Relaxed structures from a DFT study of these cases:
- interstitial Cl in CuAl2 (I4/mcm)
- a neutral Al vacancy in CuAl2 (I4/mcm)
- Cl trapped at a vacancy of Al in CuAl2 (I4/mcm)
- a neutral Cu vacancy in CuAl2 (I4/mcm)
- Cl trapped at a vacancy of Cu in CuAl2 (I4/mcm)
- Cl migration by the interstitial mechanism in CuAl2 (I4/mcm)

They can include metastable forms, forms that only their symmetry keeps from distorting, and reference structures, such as a clean host or a free molecule. Many lattices were held, and may come from another functional. Learned potentials proposed many of the starting structures, and made any amorphous part.

A supercell (64 Al, 1 Cl and 32 Cu atoms), relaxed in r2SCAN:
97
Lattice="0 -11.996 0 11.996 0 0 -5.998 -5.998 9.5943" pbc="T T T"
Al 4.004 -10.99 0.013
Al 0.977 -9.919 0.021
Al 6.941 -9.937 0.005
Al 5.057 -8.053 0.005
Al 11.021 -8.072 0.021
Al 7.993 -7.001 0.01
Al 6.922 -3.973 0.021
Al 5.075 -2.021 0.021
Al 9.854 -5.14 0.082
Al 1.402 -4.397 0.059
Al 10.597 -1.597 0.058
Al 2.143 -0.855 0.083
Cu 0.009 -11.986 1.204
Cu 6.002 -11.982 1.21
Cu 3.012 -8.992 1.21
Cu 8.986 -8.996 1.208
Cu -0.006 -6.003 1.202
Cu 5.998 -6.008 1.208
Cu 3.008 -2.99 1.205
Cu 8.991 -3.004 1.202
Al 3.965 -12.958 2.395
Al 2.036 -11.029 2.394
Al 8.009 -11.004 2.414
Al -0.958 -9.938 2.4
Al 5.052 -9.942 2.408
Al 0.958 -8.052 2.4
Al 6.946 -8.047 2.407
Al 3.99 -6.986 2.414
Al 9.961 -6.961 2.394
Al 8.033 -5.033 2.394
Al 5.055 -3.956 2.4
Al -0.944 -3.942 2.4
Al 0.945 -2.053 2.4
Al 6.942 -2.04 2.4
Al 9.892 -12.89 2.521
Al 2.104 -5.103 2.521
Cu -0.008 -11.99 3.593
Cu 5.994 -11.999 3.599
Cu 2.995 -9 3.599
Cu 9.002 -8.99 3.6
Cu 0.007 -6.003 3.594
Cu 6.003 -5.992 3.6
Cu 3.004 -3.006 3.594
Cu 8.991 -2.991 3.593
Al 3.89 -11.104 4.661
Al 8.106 -6.888 4.663
Al 5.041 -14.05 4.797
Al -0.948 -14.047 4.787
Al 2.001 -12.993 4.789
Al 8.039 -12.952 4.799
Al -2.043 -11.036 4.798
Al 0.944 -9.953 4.798
Al 6.947 -9.946 4.797
Al -0.945 -8.04 4.799
Al 5.048 -8.047 4.797
Al 2.042 -6.955 4.799
Al -2.001 -4.999 4.789
Al 3.957 -5.041 4.799
Al 0.947 -3.947 4.787
Al 6.954 -3.942 4.799
Cu -2.991 -14.995 5.985
Cu 2.989 -14.996 5.984
Cu -0.002 -12.005 5.984
Cu 6.004 -12.003 5.99
Cu -2.993 -9.004 5.99
Cu 2.991 -8.99 5.99
Cu -0.001 -5.989 5.986
Cu 5.99 -5.991 5.99
Al -3.858 -11.136 7.114
Al 4.601 -10.393 7.124
Al 7.395 -7.599 7.126
Al 3.857 -6.856 7.114
Al -0.943 -15.937 7.179
Al 5.029 -15.915 7.169
Al 0.942 -14.052 7.178
Al 6.968 -14.072 7.171
Al -1.992 -13.003 7.174
Al 3.926 -13.02 7.197
Al 1.974 -11.068 7.197
Al -0.922 -9.965 7.17
Al 0.922 -8.026 7.171
Al -1.975 -6.924 7.198
Al -3.926 -4.972 7.198
Al 1.991 -4.991 7.175
Cu -2.975 -14.995 8.394
Cu 2.976 -14.994 8.391
Cu 6.003 -12.11 8.395
Cu 0.001 -12.018 8.391
Cu -2.883 -8.999 8.396
Cu 2.884 -8.992 8.395
Cl 5.998 -8.996 8.398
Cu -0.001 -5.973 8.394
Cu 5.994 -5.879 8.395
Al 3.919 -16.969 9.592
Al -3.917 -13.016 9.592
Al -1.976 -11.074 9.592
Al 1.978 -6.916 9.592

A supercell (63 Al, 1 Cl and 32 Cu atoms), relaxed in r2SCAN:
96
Lattice="0 -11.996 0 11.996 0 0 -5.998 -5.998 9.5943" pbc="T T T"
Al 4.003 -10.97 0.017
Al 9.936 -11.02 0.004
Al 0.966 -9.94 0.011
Al 6.929 -9.929 0.002
Al 11.002 -8.105 0.033
Al 5.031 -8.031 0.021
Al 7.968 -7.002 0.015
Al 2.018 -6.932 0.001
Al 6.941 -3.966 0.012
Al 5.107 -2.007 0.035
Al 10.792 -1.795 0.043
Al 8.021 -0.939 0.007
Al 9.847 -5.146 0.075
Al 2.147 -0.852 0.072
Cu 0.011 -12.006 1.21
Cu 6.017 -11.968 1.213
Cu 2.987 -8.959 1.207
Cu 8.966 -9.017 1.207
Cu -0.059 -6.05 1.194
Cu 5.957 -5.986 1.206
Cu 9.008 -3.008 1.212
Cu 3.051 -2.941 1.19
Al 1.955 -4.955 2.258
Al 3.982 -12.939 2.405
Al 2.04 -11.021 2.397
Al 8.016 -11.015 2.415
Al -0.968 -9.964 2.4
Al 5.045 -9.936 2.413
Al 0.935 -8.062 2.41
Al 6.936 -8.045 2.411
Al 9.938 -6.981 2.405
Al 3.904 -6.905 2.415
Al 8.021 -5.039 2.398
Al -0.935 -3.97 2.399
Al 5.063 -3.935 2.408
Al 0.972 -2.064 2.397
Al 6.964 -2.031 2.404
Al 9.912 -12.91 2.475
Cu 0.003 -12.007 3.6
Cu 6.007 -11.995 3.611
Cu 2.998 -8.987 3.599
Cu 8.998 -9.004 3.607
Cu 0.015 -6.016 3.583
Cu 5.987 -5.998 3.597
Cu 3.016 -3.016 3.58
Cu 9.007 -3.002 3.603
Al 3.905 -11.1 4.691
Al 8.1 -6.904 4.689
Al -0.92 -14.076 4.77
Al 5.046 -14.046 4.802
Al 2.024 -12.999 4.791
Al 8.054 -12.961 4.803
Al -2.034 -11.053 4.8
Al 0.951 -9.957 4.798
Al 6.96 -9.957 4.821
Al 5.053 -8.055 4.791
Al -0.949 -8.046 4.801
Al 2.054 -6.948 4.795
Al 3.947 -5.055 4.793
Al -1.997 -5.024 4.793
Al 0.991 -3.992 4.78
Al 6.955 -3.952 4.798
Cu -2.984 -15.012 5.991
Cu 3 -15.014 5.984
Cu 0.016 -12.014 5.989
Cu 6.019 -12.005 6.01
Cu -2.988 -9.018 6.006
Cu 3.005 -8.999 5.991
Cu 0.018 -6.002 5.988
Cu 5.997 -6.008 5.989
Al -3.817 -11.177 7.113
Al 4.725 -10.28 7.143
Al 7.281 -7.727 7.14
Al 5.027 -15.958 7.19
Al -0.942 -15.943 7.186
Al 0.946 -14.055 7.184
Al 6.954 -14.089 7.163
Al -1.952 -13.044 7.167
Al 3.912 -12.996 7.177
Al 2 -11.056 7.206
Al -0.905 -9.955 7.16
Al 0.961 -8.027 7.194
Al -1.999 -6.912 7.178
Al 3.916 -6.916 7.17
Al -3.941 -5.001 7.205
Al 2.034 -5.035 7.188
Cu -2.999 -14.979 8.401
Cu 2.975 -15.002 8.391
Cu 5.955 -12.15 8.397
Cu -0.017 -11.996 8.399
Cu -2.842 -8.957 8.394
Cu 2.961 -9.002 8.402
Cu 0.007 -5.975 8.397
Cu 6.005 -5.962 8.401
Cl 6.339 -9.338 8.612
Al -2.066 -11.017 9.593

A supercell (64 Al, 1 Cl and 31 Cu atoms), relaxed in r2SCAN:
96
Lattice="0 -11.996 0 11.996 0 0 -5.998 -5.998 9.5943" pbc="T T T"
Al 2.045 -0.96 0.003
Cu 0 -11.994 1.187
Cu 6.003 -12.017 1.191
Cu 3.036 -9.04 1.202
Cu 8.976 -9.012 1.183
Cu 5.976 -6.01 1.193
Cu 2.988 -3.022 1.201
Cu 8.956 -2.969 1.192
Al 0.025 -6.097 1.265
Al 2.139 -11.135 2.329
Al -1.212 -10.201 2.345
Al 4.006 -13.01 2.39
Al 9.936 -12.97 2.394
Al 7.999 -11.056 2.4
Al 5.095 -9.98 2.37
Al 6.932 -8.036 2.392
Al 3.96 -7.002 2.394
Al 9.742 -6.896 2.366
Al 7.953 -4.965 2.387
Al 5.037 -3.959 2.381
Al -1.01 -3.82 2.388
Al 6.917 -2.052 2.405
Al 0.978 -2.035 2.394
Al 2.115 -5.021 2.479
Cl 0.329 -8.666 3.395
Cu 0.002 -12.029 3.593
Cu 5.999 -12.007 3.607
Cu 3.156 -9.042 3.6
Cu 8.945 -9.009 3.599
Cu 5.975 -5.993 3.596
Cu -0.057 -5.774 3.602
Cu 3.015 -2.986 3.61
Cu 8.95 -2.974 3.605
Al -0.985 -14.018 4.809
Al 5.054 -14.026 4.819
Al 2.066 -12.978 4.8
Al 8.016 -12.955 4.818
Al -2.085 -11.082 4.825
Al 3.999 -11.081 4.825
Al 1.306 -10.282 4.832
Al 6.955 -9.972 4.823
Al 5.09 -8.034 4.824
Al -1.288 -7.688 4.819
Al 7.993 -6.939 4.799
Al -2.11 -4.998 4.804
Al 4.027 -4.959 4.817
Al 0.961 -3.874 4.84
Al 6.935 -3.934 4.81
Al 2.171 -6.823 4.891
Cu -3.002 -14.98 6.004
Cu 3.017 -14.97 6.011
Cu 0.002 -11.978 6.002
Cu 6.013 -11.99 6.031
Cu -2.985 -8.994 6.005
Cu 3.01 -8.971 5.989
Cu 0.019 -5.986 5.985
Cu 6.009 -5.982 6.004
Al -0.954 -15.95 7.185
Al 5.069 -15.93 7.218
Al 0.941 -14.043 7.191
Al 6.971 -14.027 7.205
Al 3.988 -12.953 7.23
Al -2.038 -12.949 7.194
Al -3.95 -11.041 7.218
Al 5.047 -9.96 7.212
Al -0.928 -9.927 7.203
Al 6.941 -8.052 7.192
Al 0.956 -8.037 7.175
Al 3.968 -6.95 7.195
Al -3.968 -5.017 7.204
Al 2.043 -5.035 7.19
Al 2.099 -11.081 7.282
Al -2.083 -6.902 7.277
Cu -2.974 -15.016 8.395
Cu 2.971 -15.008 8.383
Cu 0.003 -11.995 8.392
Cu -2.993 -8.992 8.393
Cu 2.994 -8.986 8.384
Cu 0 -6.002 8.382
Cu 6 -6.003 8.391
Cu 6.016 -11.999 8.465
Al 3.905 -17.09 9.504
Al 5.013 -14.153 9.525
Al -3.824 -12.989 9.549
Al -2.026 -17.057 9.588
Al -5.005 -15.961 9.592
Al 0.94 -15.969 9.585
Al -0.941 -14.05 9.584
Al 2.032 -12.956 9.591
Al -2.023 -11.016 9.588
Al 3.903 -11.003 9.592
Al -5.041 -9.884 9.578
Al 0.935 -9.945 9.58
Al -0.954 -8.049 9.586
Al 5.021 -8.034 9.592
Al 2.004 -6.978 9.584

A supercell (64 Al, 1 Cl and 31 Cu atoms), relaxed in r2SCAN:
96
Lattice="0 -11.996 0 11.996 0 0 -5.998 -5.998 9.5943" pbc="T T T"
Al 3.969 -4.993 0.003
Cl 0.364 -3.31 0.974
Al 0.038 -6.036 1.147
Cu 0.009 -11.969 1.195
Cu 6.002 -11.968 1.194
Cu 3.001 -8.986 1.186
Cu 8.955 -9.024 1.202
Cu 5.994 -6.002 1.193
Cu 3.172 -2.952 1.207
Cu 8.941 -2.981 1.192
Al 4.005 -12.897 2.41
Al 9.914 -12.912 2.424
Al 2.059 -11.003 2.389
Al 8.026 -11.039 2.41
Al -0.996 -9.987 2.405
Al 5.059 -9.946 2.408
Al 0.955 -8.172 2.446
Al 6.943 -8.061 2.41
Al 4.072 -7.069 2.419
Al 9.865 -7.004 2.416
Al 7.991 -5.041 2.391
Al 5.105 -3.957 2.442
Al 6.944 -2.013 2.398
Al 2.301 -5.139 2.545
Al -1.31 -4.192 2.493
Al 1.3 -1.717 2.463
Cu 0.03 -5.991 3.526
Cu 0 -12.005 3.606
Cu 6.013 -11.993 3.611
Cu 3.023 -9.014 3.602
Cu 8.997 -9.024 3.611
Cu 6.019 -6.018 3.609
Cu 3.023 -2.99 3.602
Cu 8.958 -2.979 3.615
Al -0.952 -14.055 4.795
Al 5.048 -14.032 4.802
Al 8.043 -12.933 4.812
Al -2.05 -11.059 4.805
Al 4.005 -11.015 4.807
Al 0.96 -9.952 4.798
Al 6.985 -9.989 4.818
Al 5.084 -8.081 4.826
Al -0.952 -8.047 4.771
Al 2.059 -6.952 4.776
Al 8.013 -7.019 4.812
Al 3.98 -5.041 4.816
Al 6.928 -3.958 4.806
Al 0.962 -3.946 4.77
Al 2.105 -12.893 4.91
Al -2.112 -5.116 4.896
Cu -3.006 -14.993 5.99
Cu 2.998 -14.994 5.994
Cu -0.012 -11.999 5.995
Cu 6.009 -12.012 6.018
Cu -2.978 -9.022 6.014
Cu 3.007 -8.992 5.988
Cu 0.003 -5.997 5.952
Cu 6 -6.015 5.998
Al 3.91 -6.907 7.118
Al 5.026 -15.97 7.198
Al -0.949 -15.944 7.16
Al 6.929 -14.073 7.184
Al 0.933 -14.045 7.182
Al 3.929 -12.973 7.205
Al -2.084 -12.912 7.168
Al 2.022 -11.028 7.191
Al 5.06 -9.969 7.196
Al -0.932 -9.935 7.188
Al 6.973 -8.066 7.201
Al 0.958 -8.021 7.173
Al -2.012 -6.95 7.176
Al -3.958 -5.04 7.194
Al 2.012 -5.02 7.165
Al -4.037 -10.961 7.329
Cu -3.001 -14.989 8.371
Cu 2.954 -15.023 8.383
Cu 5.936 -12.071 8.406
Cu -0.029 -11.987 8.384
Cu 2.999 -8.992 8.373
Cu -2.95 -8.943 8.403
Cu 0.016 -5.972 8.365
Cu 6.007 -6.016 8.387
Al -3.854 -12.95 9.517
Al 3.799 -11.092 9.509
Al -3.848 -6.851 9.521
Al -1.987 -16.976 9.571
Al 3.937 -17.024 9.585
Al -5.026 -15.949 9.578
Al 0.926 -15.939 9.582
Al 4.972 -14.165 9.56
Al -0.958 -14.033 9.56
Al 1.981 -13.006 9.58
Al 0.934 -9.957 9.581
Al -0.894 -7.995 9.554
Al 4.782 -7.794 9.552
Al 2.01 -6.93 9.577
